Relaxed structures: P63/mmc WSe2(0001) on P42/ncm AuI(001)

12 cells of WSe2(0001) on 6 of AuI(001), with [11-20] along [120]; the film is strained by +1.9% and −4.8% in the plane and +1.1% along its normal. The learned potential PET-MAD placed the film on the substrate, for up to three pairs of terminations. DFT then relaxed up to 6 Å on each side of the interface, with the rest of the substrate held and the rest of the film rigid, and the same atoms of each slab alone.

The interface (36 Au, 36 I, 96 Se and 48 W atoms), relaxed in r2SCAN+rVV10:
216
Lattice="4.2777 8.5554 0 -8.5554 8.5554 0 0 0 60.48" pbc="T T F"
I 0 2.143 7.639
I -4.277 6.42 7.639
I 0 6.42 7.639
I -4.277 10.698 7.639
I 0 10.698 7.639
I -4.277 14.976 7.639
Au -1.066 3.21 9.804
Au -3.212 5.349 9.803
Au 1.066 5.349 9.803
Au -5.343 7.488 9.804
Au -1.066 7.488 9.804
Au 3.212 7.488 9.804
Au -7.489 9.627 9.803
Au -3.211 9.627 9.803
Au 1.066 9.627 9.803
Au -5.343 11.765 9.804
Au -1.066 11.765 9.804
Au -3.212 13.905 9.803
I -2.139 4.278 11.964
I 2.139 4.278 11.964
I -6.416 8.555 11.964
I -2.139 8.555 11.964
I 2.139 8.555 11.964
I -2.139 12.833 11.964
I 0 2.139 14.671
I -4.278 6.417 14.671
I 0 6.416 14.671
I -4.278 10.694 14.671
I 0 10.694 14.671
I -4.278 14.972 14.671
Au -1.069 1.069 16.817
Au -3.208 3.208 16.817
Au 1.069 3.208 16.817
Au -5.347 5.347 16.817
Au -1.069 5.347 16.817
Au -7.486 7.486 16.817
Au -3.208 7.486 16.817
Au 1.069 7.486 16.817
Au -5.347 9.625 16.817
Au -1.069 9.625 16.817
Au -3.208 11.764 16.817
Au -5.347 13.902 16.817
I -2.139 4.278 18.964
I 2.139 4.278 18.964
I -6.416 8.555 18.964
I -2.139 8.555 18.964
I 2.139 8.555 18.964
I -2.139 12.833 18.964
I 0.008 2.132 21.668
I -4.289 6.426 21.667
I 0 6.417 21.689
I -4.258 10.681 21.679
I 0.004 10.692 21.697
I -4.283 14.978 21.699
Au -1.078 3.213 23.8
Au -3.208 5.341 23.8
Au 1.085 5.333 23.821
Au -5.353 7.493 23.82
Au -1.071 7.485 23.834
Au 3.201 7.495 23.846
Au -7.475 9.624 23.816
Au -3.195 9.615 23.834
Au 1.076 9.619 23.841
Au -5.34 11.764 23.812
Au -1.076 11.773 23.835
Au -3.204 13.895 23.835
I -2.141 4.28 25.954
I -6.423 8.558 25.976
I -2.124 8.554 25.992
I 2.134 8.561 26.004
I -6.401 12.815 25.974
I -2.141 12.834 25.996
Se 0.007 1.589 29.46
Se -1.774 4.442 29.493
Se 1.425 4.443 29.488
Se -6.768 7.283 29.472
Se -3.562 7.287 29.464
Se -0.35 7.288 29.462
Se 2.86 7.284 29.47
Se -5.341 10.146 29.464
Se -2.134 10.149 29.469
Se 1.075 10.147 29.464
Se -3.919 12.996 29.469
Se -0.701 12.995 29.474
W -5.198 8.255 31.147
W -1.991 8.254 31.144
W 1.217 8.254 31.145
W -4.129 16.811 31.148
W -1.631 2.545 31.154
W -3.418 5.405 31.159
W -0.208 5.408 31.164
W -6.981 11.102 31.152
W -3.774 11.107 31.15
W -0.562 11.105 31.152
W -5.553 13.956 31.158
W -2.346 13.953 31.153
Se 0.007 1.584 32.835
Se -1.778 4.437 32.84
Se 1.432 4.436 32.84
Se -6.767 7.291 32.83
Se -3.56 7.297 32.833
Se -0.352 7.3 32.834
Se 2.856 7.294 32.832
Se -5.341 10.141 32.832
Se -2.134 10.142 32.83
Se 1.075 10.14 32.832
Se -3.914 12.992 32.837
Se -0.708 12.993 32.838
Se -1.571 2.581 36.053
Se -3.353 5.433 36.053
Se -0.145 5.433 36.053
Se -5.135 8.284 36.053
Se -1.927 8.284 36.053
Se 1.281 8.284 36.053
Se -6.918 11.136 36.053
Se -3.709 11.136 36.053
Se -0.501 11.136 36.053
Se -5.492 13.988 36.053
Se -2.284 13.988 36.053
Se -4.066 16.84 36.053
W 0.071 1.619 37.738
W -1.712 4.471 37.738
W 1.497 4.471 37.738
W -6.702 7.323 37.738
W -3.494 7.323 37.738
W -0.286 7.323 37.738
W 2.922 7.323 37.738
W -5.276 10.174 37.738
W -2.068 10.174 37.738
W 1.14 10.174 37.738
W -3.851 13.026 37.738
W -0.642 13.026 37.738
Se -1.572 2.582 39.423
Se -3.354 5.434 39.423
Se -0.146 5.434 39.423
Se -5.137 8.285 39.423
Se -1.928 8.285 39.423
Se 1.28 8.285 39.423
Se -6.919 11.137 39.423
Se -3.711 11.137 39.423
Se -0.502 11.137 39.423
Se -5.493 13.989 39.423
Se -2.285 13.989 39.423
Se -4.067 16.841 39.423
Se 0.071 1.62 42.671
Se -1.712 4.471 42.671
Se 1.497 4.471 42.671
Se -6.702 7.323 42.671
Se -3.494 7.323 42.671
Se -0.286 7.323 42.671
Se 2.922 7.323 42.671
Se -5.276 10.175 42.671
Se -2.068 10.175 42.671
Se 1.14 10.175 42.671
Se -3.85 13.027 42.671
Se -0.642 13.027 42.671
W -1.57 2.582 44.355
W -3.352 5.434 44.355
W -0.144 5.434 44.355
W -5.135 8.286 44.355
W -1.926 8.286 44.355
W 1.282 8.286 44.355
W -6.917 11.137 44.355
W -3.709 11.137 44.355
W -0.5 11.137 44.355
W -5.491 13.989 44.355
W -2.283 13.989 44.355
W -4.065 16.841 44.355
Se 0.073 1.619 46.038
Se -1.71 4.471 46.038
Se 1.498 4.471 46.038
Se -6.7 7.323 46.038
Se -3.492 7.323 46.038
Se -0.284 7.323 46.038
Se 2.924 7.323 46.038
Se -5.275 10.175 46.038
Se -2.066 10.174 46.038
Se 1.142 10.174 46.038
Se -3.849 13.026 46.038
Se -0.64 13.026 46.038
Se -1.555 2.584 49.378
Se -3.338 5.435 49.378
Se -0.129 5.435 49.378
Se -5.12 8.287 49.378
Se -1.912 8.287 49.378
Se 1.297 8.287 49.378
Se -6.902 11.139 49.378
Se -3.694 11.139 49.378
Se -0.486 11.139 49.378
Se -5.476 13.991 49.378
Se -2.268 13.991 49.378
Se -4.051 16.843 49.378
W 0.084 1.622 51.057
W -1.698 4.473 51.057
W 1.51 4.473 51.057
W -6.689 7.325 51.057
W -3.481 7.325 51.057
W -0.273 7.325 51.057
W 2.936 7.325 51.057
W -5.263 10.177 51.057
W -2.055 10.177 51.057
W 1.153 10.177 51.057
W -3.837 13.029 51.057
W -0.629 13.029 51.057
Se -1.557 2.583 52.74
Se -3.339 5.435 52.74
Se -0.131 5.435 52.74
Se -5.121 8.287 52.74
Se -1.913 8.287 52.74
Se 1.295 8.287 52.74
Se -6.904 11.139 52.74
Se -3.696 11.139 52.74
Se -0.487 11.139 52.74
Se -5.478 13.991 52.74
Se -2.27 13.991 52.74
Se -4.052 16.843 52.74

The strained slab of P63/mmc WSe2(0001) alone (96 Se and 48 W atoms), relaxed in r2SCAN+rVV10:
144
Lattice="4.2777 8.5554 0 -8.5554 8.5554 0 0 0 38.4" pbc="T T F"
Se 0.067 1.626 7.53
Se -1.716 4.478 7.53
Se 1.493 4.478 7.53
Se -6.706 7.33 7.53
Se -3.498 7.329 7.53
Se -0.29 7.33 7.53
Se 2.919 7.33 7.53
Se -5.28 10.182 7.53
Se -2.072 10.181 7.53
Se 1.136 10.181 7.53
Se -3.855 13.033 7.53
Se -0.646 13.033 7.53
W -1.573 2.589 9.211
W -3.355 5.441 9.211
W -0.147 5.441 9.211
W -5.137 8.292 9.211
W -1.929 8.292 9.211
W 1.279 8.292 9.211
W -6.92 11.144 9.211
W -3.711 11.144 9.211
W -0.503 11.144 9.211
W -5.494 13.996 9.211
W -2.285 13.996 9.211
W -4.068 16.848 9.211
Se 0.067 1.626 10.894
Se -1.715 4.478 10.894
Se 1.492 4.478 10.894
Se -6.706 7.329 10.894
Se -3.498 7.33 10.894
Se -0.29 7.329 10.894
Se 2.918 7.329 10.894
Se -5.28 10.181 10.894
Se -2.072 10.181 10.894
Se 1.136 10.181 10.894
Se -3.854 13.033 10.894
Se -0.646 13.033 10.894
Se -1.58 2.585 14.206
Se -3.362 5.437 14.206
Se -0.154 5.437 14.206
Se -5.145 8.288 14.206
Se -1.936 8.288 14.206
Se 1.272 8.288 14.206
Se -6.927 11.14 14.206
Se -3.719 11.14 14.206
Se -0.511 11.14 14.206
Se -5.501 13.992 14.206
Se -2.293 13.992 14.206
Se -4.075 16.844 14.206
W 0.061 1.623 15.891
W -1.721 4.475 15.891
W 1.487 4.475 15.891
W -6.712 7.327 15.891
W -3.504 7.327 15.891
W -0.295 7.327 15.891
W 2.913 7.327 15.891
W -5.286 10.178 15.891
W -2.078 10.178 15.891
W 1.131 10.178 15.891
W -3.86 13.03 15.891
W -0.652 13.03 15.891
Se -1.581 2.586 17.576
Se -3.364 5.438 17.576
Se -0.155 5.438 17.576
Se -5.146 8.289 17.576
Se -1.938 8.289 17.576
Se 1.27 8.289 17.576
Se -6.928 11.141 17.576
Se -3.72 11.141 17.576
Se -0.512 11.141 17.576
Se -5.502 13.993 17.576
Se -2.294 13.993 17.576
Se -4.077 16.845 17.576
Se 0.061 1.624 20.824
Se -1.721 4.476 20.824
Se 1.487 4.475 20.824
Se -6.712 7.327 20.824
Se -3.504 7.327 20.824
Se -0.295 7.327 20.824
Se 2.913 7.327 20.824
Se -5.286 10.179 20.824
Se -2.078 10.179 20.824
Se 1.131 10.179 20.824
Se -3.86 13.031 20.824
Se -0.652 13.031 20.824
W -1.579 2.586 22.508
W -3.362 5.438 22.508
W -0.154 5.438 22.508
W -5.144 8.29 22.508
W -1.936 8.29 22.508
W 1.272 8.29 22.508
W -6.927 11.142 22.508
W -3.718 11.142 22.508
W -0.51 11.141 22.508
W -5.501 13.993 22.508
W -2.292 13.993 22.508
W -4.075 16.845 22.508
Se 0.063 1.623 24.192
Se -1.719 4.475 24.192
Se 1.489 4.475 24.192
Se -6.71 7.327 24.192
Se -3.502 7.327 24.192
Se -0.293 7.327 24.192
Se 2.915 7.327 24.192
Se -5.284 10.178 24.192
Se -2.076 10.178 24.192
Se 1.132 10.178 24.192
Se -3.858 13.03 24.192
Se -0.65 13.03 24.192
Se -1.565 2.588 27.531
Se -3.347 5.439 27.531
Se -0.139 5.439 27.531
Se -5.129 8.291 27.531
Se -1.921 8.291 27.531
Se 1.287 8.291 27.531
Se -6.912 11.143 27.531
Se -3.703 11.143 27.531
Se -0.495 11.143 27.531
Se -5.486 13.995 27.531
Se -2.278 13.995 27.531
Se -4.06 16.847 27.531
W 0.074 1.626 29.21
W -1.708 4.477 29.21
W 1.5 4.477 29.21
W -6.699 7.329 29.21
W -3.49 7.329 29.21
W -0.282 7.329 29.21
W 2.926 7.329 29.21
W -5.273 10.181 29.21
W -2.064 10.181 29.21
W 1.144 10.181 29.21
W -3.847 13.033 29.21
W -0.639 13.033 29.21
Se -1.566 2.587 30.893
Se -3.349 5.439 30.893
Se -0.14 5.439 30.893
Se -5.131 8.291 30.893
Se -1.923 8.291 30.893
Se 1.286 8.291 30.893
Se -6.913 11.143 30.893
Se -3.705 11.143 30.893
Se -0.497 11.143 30.893
Se -5.487 13.995 30.893
Se -2.279 13.995 30.893
Se -4.062 16.846 30.893
